Monoclinic Bi4STeSe4 from first principles

This crystal was derived from Bi4STe5 (Cm; itself a constructed crystal) by replacing 80% of the Te by Se in an ordered pattern.

Method
HSE06+D3: hybrid DFT (VASP), gave the structure
r2SCAN+D3(BJ): meta-GGA DFT (VASP), relaxed for itself

Computing times, on virtual CPUs of a shared Intel Xeon server
Method | k-points | One run
HSE06+D3 (VASP) | 4×2×4 | not given
r2SCAN+D3(BJ) (VASP) | 5×3×5 | not given
TASK (GPAW) | 5×3×5 | 10 min on 4 CPUs
r2SCANh (VASP) | 3×2×3 | not given
One run is the wall time to compute the 10-atom cell from scratch, at fixed geometry with those k-points, plus any analysis of its bands, orbitals and charges, which differs between methods. Semilocal runs correct the energies, forces and stresses of HSE06+D3 (VASP) for a coarse k-mesh, and a single run's time leaves them out.

Spin-orbit coupling is left out of the properties listed below, though the crystal holds Bi and Te. The formation energy's elemental references include the S8 molecule. HSE06+D3 (VASP): In tests on layered crystals, this functional mostly had a layer's own lattice within 1%, but put the layers 2 to 3% too far apart. The HSE06+D3 k-mesh is coarse, which can put its gap about 0.05 eV off.

Structure
data_Bi4STeSe4
_symmetry_space_group_name_H-M 'Cm'
_symmetry_Int_Tables_number 8
_cell_length_a 20.053
_cell_length_b 4.151
_cell_length_c 7.179
_cell_angle_alpha 90
_cell_angle_beta 96.4
_cell_angle_gamma 90
loop_
_atom_site_label
_atom_site_fract_x
_atom_site_fract_y
_atom_site_fract_z
S1 0.4321 0 0.8226
Se1 0.0949 0 0.7071
Te1 0.2827 0 0.0974
Se2 0.5954 0 0.2072
Se3 0.7694 0 0.5951
Se4 0.9227 0 0.3216
Bi1 0 0 0.0079
Bi2 0.1923 0 0.4068
Bi3 0.4993 0 0.5144
Bi4 0.6926 0 0.9007

Properties
Property | HSE06+D3 | r2SCAN+D3(BJ)
Band gap (eV) | 0.85 | 0.59
Formation energy (eV/atom) | n/a | −0.410
Volume per atom (Å³) | 29.70 | 29.64

In HSE06+D3 the gap is direct; the valence edge is mainly Se p and Te p; the conduction edge is mainly Bi p. The tight-binding model GFN1-xTB disagrees on the volume per atom, giving 25.96 Å³. Rev-vdW-DF2 in the program VASP disagrees on the band gap, giving 0.21 eV.

Stability
At 0 K, the machine-learned potential PET-MAD-S 1.6+D3(BJ) finds no imaginary vibration in a supercell of 80 atoms. Its HSE06+D3 energy of mixing from Bi4STe5 and Bi4SSe5 in the Cm structure is −4 meV/atom.